Relaxed structures from a DFT study of the aqueous equilibrium [Fe(NH3)2(H2O)4]³⁺ ⇌ [Fe(NH3)2(OH)(H2O)3]²⁺ + H⁺

They can include metastable forms and fragments. Learned potentials proposed many of the starting structures.

A dissolved species (1 Fe, 14 H, 2 N and 4 O atoms, charge +3, sextet), relaxed in B3LYP-D4 in a continuum of water:
21
pbc="F F F"
Fe -0.009 0.04 0.009
N -0.79 -1.72 0.836
H -0.647 -1.751 1.852
H -0.356 -2.562 0.442
H -1.799 -1.786 0.665
N 1.957 -0.538 0.463
H 2.572 0.273 0.592
H 1.997 -1.088 1.328
H 2.359 -1.113 -0.287
O -0.026 -0.863 -1.84
O 0.795 1.736 -0.88
O -1.893 0.806 -0.404
O -0.148 1.013 1.819
H 0.078 -0.287 -2.618
H -0.695 -1.533 -2.071
H 0.193 2.29 -1.407
H 1.647 1.717 -1.351
H -2.194 0.84 -1.329
H -2.17 1.636 0.021
H 0.101 1.955 1.826
H -0.972 0.936 2.334

A dissolved species (1 Fe, 16 H, 2 N and 5 O atoms, charge +3, sextet), relaxed in B3LYP-D4 in a continuum of water:
24
pbc="F F F"
Fe -0.072 0.006 -0.038
N 1.471 1.384 -0.456
H 2.344 0.89 -0.671
H 1.654 2.01 0.332
H 1.241 1.961 -1.271
N 0.691 -1.967 0.052
H 1.673 -2.007 -0.241
H 0.159 -2.578 -0.576
H 0.632 -2.359 0.996
O -1.632 -0.825 1.225
O 0.431 -0.515 -2.163
O -1.769 0.369 -1.219
O -0.885 1.794 0.935
O 0.877 -0.003 1.943
H -1.336 -1.275 2.034
H -2.258 -1.429 0.789
H 1.348 -0.776 -2.357
H 0.224 0.186 -2.804
H -2.037 -0.324 -1.848
H -2.576 0.656 -0.759
H -1.045 2.558 0.354
H -1.738 1.608 1.366
H 1.824 -0.22 1.99
H 0.781 0.857 2.388

A dissolved species (1 Fe, 14 H, 2 N and 4 O atoms, charge +3, sextet), relaxed in B3LYP-D4 in a continuum of water:
21
pbc="F F F"
Fe 0.073 0.028 -0.044
N -1.854 0.367 0.723
H -2.022 1.363 0.903
H -2.58 0.051 0.071
H -1.994 -0.134 1.607
N -0.491 -1.856 -0.77
H -1.192 -1.78 -1.516
H -0.891 -2.449 -0.034
H 0.319 -2.351 -1.159
O 0.659 1.864 0.729
O 0.717 -0.88 1.69
O -0.397 0.933 -1.831
O 1.996 -0.15 -0.797
H 0.234 2.266 1.508
H 1.201 -0.325 2.327
H -1.172 0.631 -2.338
H 2.74 -0.217 -0.174
H -0.417 1.907 -1.838
H 1.179 -1.736 1.653
H 2.277 0.436 -1.522
H 1.615 2.032 0.811

A dissolved species (1 Fe, 14 H, 2 N and 4 O atoms, charge +3, sextet), relaxed in B3LYP-D4 in a continuum of water:
21
pbc="F F F"
Fe 0.035 -0.048 -0.009
N -0.444 0.002 2.052
H 0.404 -0.078 2.623
H -1.059 -0.777 2.308
H -0.915 0.87 2.328
N 0.277 0.046 -2.108
H 1.228 -0.243 -2.361
H 0.14 0.995 -2.472
H -0.371 -0.573 -2.606
O -0.421 -2.051 -0.082
O 1.958 -0.667 0.301
O 0.749 1.886 0.074
O -1.937 0.48 -0.303
H -2.311 0.621 -1.191
H 0.183 -2.656 -0.549
H 0.125 2.602 -0.144
H 2.675 -0.011 0.375
H -2.386 1.104 0.295
H 1.253 2.177 0.855
H 2.144 -1.376 0.942
H -1.328 -2.305 -0.328

A dissolved species (1 Fe, 14 H, 2 N and 4 O atoms, charge +3, sextet), relaxed in B3LYP-D4 in a continuum of water:
21
pbc="F F F"
Fe -0.014 0.035 -0.001
N -0.142 -1.518 -1.41
H 0.753 -2.011 -1.503
H -0.851 -2.211 -1.149
H -0.396 -1.162 -2.338
N -0.712 -1.193 1.549
H -0.69 -0.697 2.446
H -1.681 -1.488 1.383
H -0.147 -2.043 1.653
O 1.915 -0.422 0.54
O 0.071 1.707 1.224
O -1.937 0.604 -0.466
O 0.735 1.226 -1.536
H 2.626 0.108 0.136
H 1.304 0.864 -2.238
H 0.946 2.05 1.478
H -2.521 0.923 0.247
H 1.107 2.091 -1.29
H 2.162 -0.561 1.472
H -0.49 2.474 1.015
H -2.041 1.222 -1.212

A dissolved species (1 Fe, 14 H, 2 N and 4 O atoms, charge +3, sextet), relaxed in B3LYP-D4 in a continuum of water:
21
pbc="F F F"
Fe -0.014 0.01 -0.037
N 1.838 0.71 0.659
H 1.808 1.712 0.879
H 2.136 0.22 1.51
H 2.568 0.571 -0.048
N -1.018 0.616 1.706
H -1.501 -0.173 2.149
H -1.723 1.333 1.501
H -0.379 1.009 2.405
O 0.794 -0.686 -1.816
O -1.855 -0.65 -0.725
O 0.407 -1.835 0.779
O -0.331 1.813 -0.973
H 0.538 -0.257 -2.65
H 0.82 -1.645 -1.98
H -1.879 -1.27 -1.474
H -2.612 -0.86 -0.151
H 1.3 -2.212 0.674
H -0.222 -2.551 0.576
H 0.41 2.281 -1.398
H -1.086 1.863 -1.587

A dissolved species (1 Fe, 14 H, 2 N and 4 O atoms, charge +3, sextet), relaxed in B3LYP-D4 in a continuum of water:
21
pbc="F F F"
Fe -0.028 0.008 0.013
N 1.135 -0.425 -1.684
H 1.001 0.283 -2.414
H 0.881 -1.335 -2.085
H 2.137 -0.456 -1.471
N 1.649 0.077 1.27
H 1.373 0.288 2.235
H 2.156 -0.815 1.282
H 2.312 0.802 0.974
O -1.664 -0.065 -1.241
O 0.144 2.035 -0.305
O -1.346 0.445 1.55
O -0.267 -1.986 0.462
H -1.968 -0.24 1.851
H -0.566 2.454 -0.825
H -1.087 -2.413 0.154
H -1.701 -0.316 -2.179
H -2.574 0.056 -0.921
H -0.094 -2.318 1.361
H -1.831 1.289 1.533
H 0.337 2.633 0.44

A dissolved species (1 Fe, 14 H, 2 N and 4 O atoms, charge +3, sextet), relaxed in B3LYP-D4 in a continuum of water:
21
pbc="F F F"
Fe 0.039 -0.004 -0.034
N -2.001 0.263 -0.535
H -2.082 0.629 -1.489
H -2.527 -0.616 -0.5
H -2.472 0.929 0.087
N 1.976 -0.424 0.703
H 2.674 -0.213 -0.017
H 2.095 -1.408 0.965
H 2.204 0.145 1.525
O -0.012 -1.8 -1.049
O 0.744 0.767 -1.795
O 0.19 1.909 0.708
O -0.674 -0.793 1.728
H 0.839 1.729 -1.915
H -0.09 -1.057 2.462
H -0.33 -2.581 -0.562
H -0.134 2.651 0.165
H 0.775 -2.08 -1.551
H 0.424 0.4 -2.638
H -1.515 -0.506 2.125
H -0.122 2.063 1.617

A dissolved species with 12 outer waters (1 Fe, 38 H, 2 N and 16 O atoms, charge +3, sextet), relaxed in B3LYP-D4 in a continuum of water:
57
pbc="F F F"
Fe 0.776 -0.983 0.109
N -0.15 -2.855 0.556
H 0.506 -3.501 1.004
H -0.507 -3.317 -0.284
H -0.94 -2.739 1.198
N 2.603 -1.938 -0.435
H 3.289 -1.885 0.324
H 2.476 -2.928 -0.664
H 3.021 -1.492 -1.257
O 0.128 -1.245 -1.806
O 1.782 0.767 -0.204
O -0.926 0.165 0.459
O 1.243 -0.93 2.07
H 0.333 -0.502 -2.446
H -0.838 -1.481 -1.926
H 1.268 1.617 -0.09
H 2.354 0.918 -1.005
H -1.133 0.743 -0.344
H -0.829 0.792 1.23
H 1.608 -0.084 2.445
H 0.617 -1.324 2.762
O 2.065 1.388 3.154
H 2.717 1.911 2.66
H 2.402 1.342 4.063
O 0.425 3.079 0.004
H -0.319 2.857 -0.594
H 0.058 2.95 0.907
O -2.461 -1.832 -2.022
H -2.812 -1.832 -1.096
H -2.699 -2.689 -2.406
O 2.59 4.102 -1.437
H 3.274 4.488 -0.868
H 1.856 3.858 -0.83
O -0.507 1.996 2.375
H 0.352 1.833 2.828
H -1.141 2.26 3.059
O -1.374 1.711 -1.64
H -2.236 1.428 -2.036
H -0.696 1.477 -2.312
O -2.743 -2.778 2.917
H -2.814 -3.728 2.734
H -2.988 -2.329 2.072
O 0.634 0.833 -3.366
H 1.553 1.144 -3.174
H 0.555 0.765 -4.33
O -3.189 -1.403 0.577
H -2.437 -0.767 0.626
H -3.992 -0.861 0.607
O -3.64 0.601 -2.683
H -3.296 -0.317 -2.597
H -3.764 0.741 -3.634
O 3.039 1.614 -2.39
H 3.936 1.426 -2.704
H 3.017 2.569 -2.112
O -0.323 -1.989 3.856
H -0.51 -1.377 4.584
H -1.212 -2.271 3.514

A dissolved species (1 Fe, 13 H, 2 N and 4 O atoms, charge +2, sextet), relaxed in B3LYP-D4 in a continuum of water:
20
pbc="F F F"
Fe -0.114 -0.015 -0.302
N 0.858 1.879 -0.269
H 1.027 2.23 0.679
H 1.765 1.828 -0.741
H 0.302 2.587 -0.758
N -1.746 0.842 0.763
H -2.477 0.145 0.929
H -1.471 1.217 1.676
H -2.175 1.609 0.237
O -0.841 0.105 -1.984
O -0.931 -1.96 0.074
O 0.847 -0.499 1.595
O 1.705 -0.896 -1.01
H -0.737 -0.601 -2.643
H -0.355 -2.602 0.522
H -1.282 -2.415 -0.709
H 0.28 -0.655 2.368
H 1.577 0.06 1.909
H 1.656 -1.288 -1.898
H 2.111 -1.571 -0.439

A dissolved species (1 Fe, 11 H, 2 N and 3 O atoms, charge +2, sextet), relaxed in B3LYP-D4 in a continuum of water:
17
pbc="F F F"
Fe 0.285 -0.272 0.043
N -1.575 -0.058 0.953
H -1.492 0.029 1.971
H -2.195 -0.851 0.758
H -2.049 0.787 0.615
N 1.166 0.955 -1.391
H 2.054 1.346 -1.059
H 1.358 0.448 -2.261
H 0.559 1.747 -1.63
O 1.281 -1.69 0.544
O -0.694 -1.193 -1.588
O 1.05 1.11 1.445
H 0.963 -2.358 1.175
H -1.053 -2.08 -1.41
H -1.41 -0.696 -2.023
H 0.627 1.985 1.499
H 1.124 0.789 2.36

A dissolved species (1 Fe, 13 H, 2 N and 4 O atoms, charge +2, sextet), relaxed in B3LYP-D4 in a continuum of water:
20
pbc="F F F"
Fe -0.031 -0.194 -0.255
N 1.836 -0.719 0.621
H 2.606 -0.246 0.138
H 2.013 -1.726 0.556
H 1.896 -0.461 1.61
N -1.027 -1.385 1.201
H -0.652 -2.338 1.218
H -0.952 -1.013 2.153
H -2.025 -1.457 0.982
O -0.032 -1.439 -1.605
O -1.933 0.629 -0.796
O 0.961 1.285 -1.446
O -0.109 1.523 1.097
H -0.189 -1.201 -2.533
H -2.045 1.584 -0.655
H -2.227 0.451 -1.705
H 0.985 1.081 -2.396
H 0.652 2.204 -1.377
H -0.434 1.381 2.001
H 0.708 2.042 1.191

A dissolved species (1 Fe, 13 H, 2 N and 4 O atoms, charge +2, sextet), relaxed in B3LYP-D4 in a continuum of water:
20
pbc="F F F"
Fe -0.028 0.34 0.128
N -1.715 -0.33 -1.022
H -1.451 -0.87 -1.852
H -2.348 -0.914 -0.469
H -2.258 0.474 -1.351
N 1.893 0.64 1.01
H 2.657 0.243 0.455
H 1.954 0.231 1.948
H 2.082 1.642 1.107
O 0.829 -1.596 -0.465
O 0.821 1.087 -1.667
O -0.755 1.935 0.677
O -0.69 -0.731 1.829
H 1.084 0.424 -2.329
H -0.852 -1.683 1.719
H 1.412 -2.045 0.17
H -1.711 2.063 0.78
H 0.248 -2.292 -0.813
H 0.296 1.753 -2.142
H -1.467 -0.369 2.287

A dissolved species (1 Fe, 13 H, 2 N and 4 O atoms, charge +2, sextet), relaxed in B3LYP-D4 in a continuum of water:
20
pbc="F F F"
Fe 0.14 -0.168 0.229
N 1.872 0.928 -0.339
H 1.795 1.323 -1.281
H 2.713 0.343 -0.322
H 2.035 1.708 0.305
N 0.525 -1.583 -1.31
H 1.454 -2.006 -1.214
H -0.156 -2.347 -1.28
H 0.474 -1.167 -2.245
O 0.886 -1.105 1.622
O -1.806 -1.035 0.483
O -0.456 1.478 1.468
O -0.9 0.991 -1.296
H 0.455 -1.185 2.488
H -1.922 -1.522 1.316
H -2.568 -0.435 0.413
H -0.435 1.299 2.423
H -1.327 1.87 1.287
H -1.763 0.671 -1.608
H -1.014 1.943 -1.137

A dissolved species (1 Fe, 11 H, 2 N and 3 O atoms, charge +2, sextet), relaxed in B3LYP-D4 in a continuum of water:
17
pbc="F F F"
Fe -0.206 -0.124 -0.313
N 1.332 1.265 -0.127
H 1.046 2.196 -0.446
H 2.161 0.993 -0.666
H 1.625 1.358 0.852
N -1.081 -1.261 1.197
H -2.082 -1.064 1.291
H -0.648 -1.065 2.107
H -0.978 -2.267 1.025
O -0.868 -0.394 -1.97
O -1.562 1.386 0.268
O 1.258 -1.647 -0.374
H -1.727 2.085 -0.389
H 1.791 -1.69 -1.187
H -0.541 0.092 -2.746
H -1.408 1.842 1.114
H 1.888 -1.703 0.366

A dissolved species (1 Fe, 13 H, 2 N and 4 O atoms, charge +2, sextet), relaxed in B3LYP-D4 in a continuum of water:
20
pbc="F F F"
Fe -0.08 -0.211 -0.226
N 1.389 1.014 -1.16
H 0.947 1.708 -1.771
H 2.022 0.459 -1.744
H 1.966 1.528 -0.487
N 1.477 -1.255 0.784
H 1.098 -2.046 1.312
H 2.159 -1.635 0.12
H 1.993 -0.668 1.446
O -1.604 1.112 -0.946
O -0.307 -1.406 -1.602
O -1.493 -1.184 1.055
O -0.173 1.223 1.416
H -2.044 -0.609 1.612
H -1.187 -1.684 -1.905
H 0.356 1.057 2.214
H -2.169 0.735 -1.642
H -2.207 1.501 -0.29
H -0.04 2.161 1.201
H -2.102 -1.799 0.613

A dissolved species (1 Fe, 13 H, 2 N and 4 O atoms, charge +2, sextet), relaxed in B3LYP-D4 in a continuum of water:
20
pbc="F F F"
Fe -0.223 0.272 -0.123
N -0.259 -0.011 2.006
H 0.636 0.222 2.447
H -0.969 0.592 2.433
H -0.487 -0.974 2.271
N 0.067 0.095 -2.232
H -0.512 0.781 -2.725
H -0.194 -0.829 -2.587
H 1.038 0.265 -2.512
O -1.312 1.748 -0.197
O 1.576 1.378 0.021
O 1.097 -1.491 -0.061
O -1.78 -1.156 -0.298
H -1.639 2.203 0.595
H 1.577 -1.7 0.757
H -2.637 -0.907 0.088
H 2.341 0.923 0.412
H -1.587 -2.054 0.02
H 1.748 -1.601 -0.774
H 1.516 2.243 0.459

A dissolved species with 12 outer waters (1 Fe, 37 H, 2 N and 16 O atoms, charge +2, sextet), relaxed in B3LYP-D4 in a continuum of water:
56
pbc="F F F"
Fe -0.932 1.09 -0.018
N -0.293 3.144 0
H -0.23 3.506 0.958
H 0.631 3.257 -0.426
H -0.944 3.739 -0.518
N -2.409 1.55 1.466
H -2.682 0.728 2.016
H -2.082 2.259 2.128
H -3.259 1.915 1.028
O -2.067 1.282 -1.492
O -1.387 -0.993 0.187
O 0.418 0.851 1.638
O 0.711 0.573 -1.231
H -1.681 1.707 -2.293
H -0.641 -1.602 0.464
H -1.738 -1.332 -0.672
H 0.24 0.12 2.289
H 1.397 0.863 1.464
H 0.433 0.254 -2.134
H 1.312 -0.146 -0.878
O 0.078 -0.491 -3.619
H -0.733 -0.97 -3.341
H 0.831 -1.125 -3.534
O 0.144 -5.258 1.059
H -0.657 -5.539 1.53
H 0.008 -5.563 0.148
O -2.3 -1.257 -2.363
H -2.418 -0.29 -2.17
H -3.162 -1.59 -2.654
O 0.551 -2.549 1.142
H 0.39 -3.524 1.136
H 0.451 -2.242 2.069
O 2.404 -1.289 -0.352
H 1.817 -1.818 0.244
H 2.879 -0.657 0.228
O -0.158 -1.127 3.378
H 0.042 -1.029 4.321
H -1.138 -1.24 3.3
O 0.056 3.213 3.147
H 0.26 2.353 2.722
H 0.909 3.546 3.46
O 3.07 0.983 1.097
H 3.68 1.301 1.78
H 3.101 1.642 0.361
O 2.643 2.554 -1.102
H 1.999 1.863 -1.378
H 3.28 2.625 -1.829
O 2.316 -1.976 -3.069
H 2.424 -1.79 -2.109
H 2.287 -2.942 -3.139
O -2.755 -1.332 2.599
H -2.457 -1.399 1.666
H -3.31 -2.11 2.759
O -0.832 2.163 -3.848
H -0.379 1.297 -3.922
H -0.12 2.802 -3.69
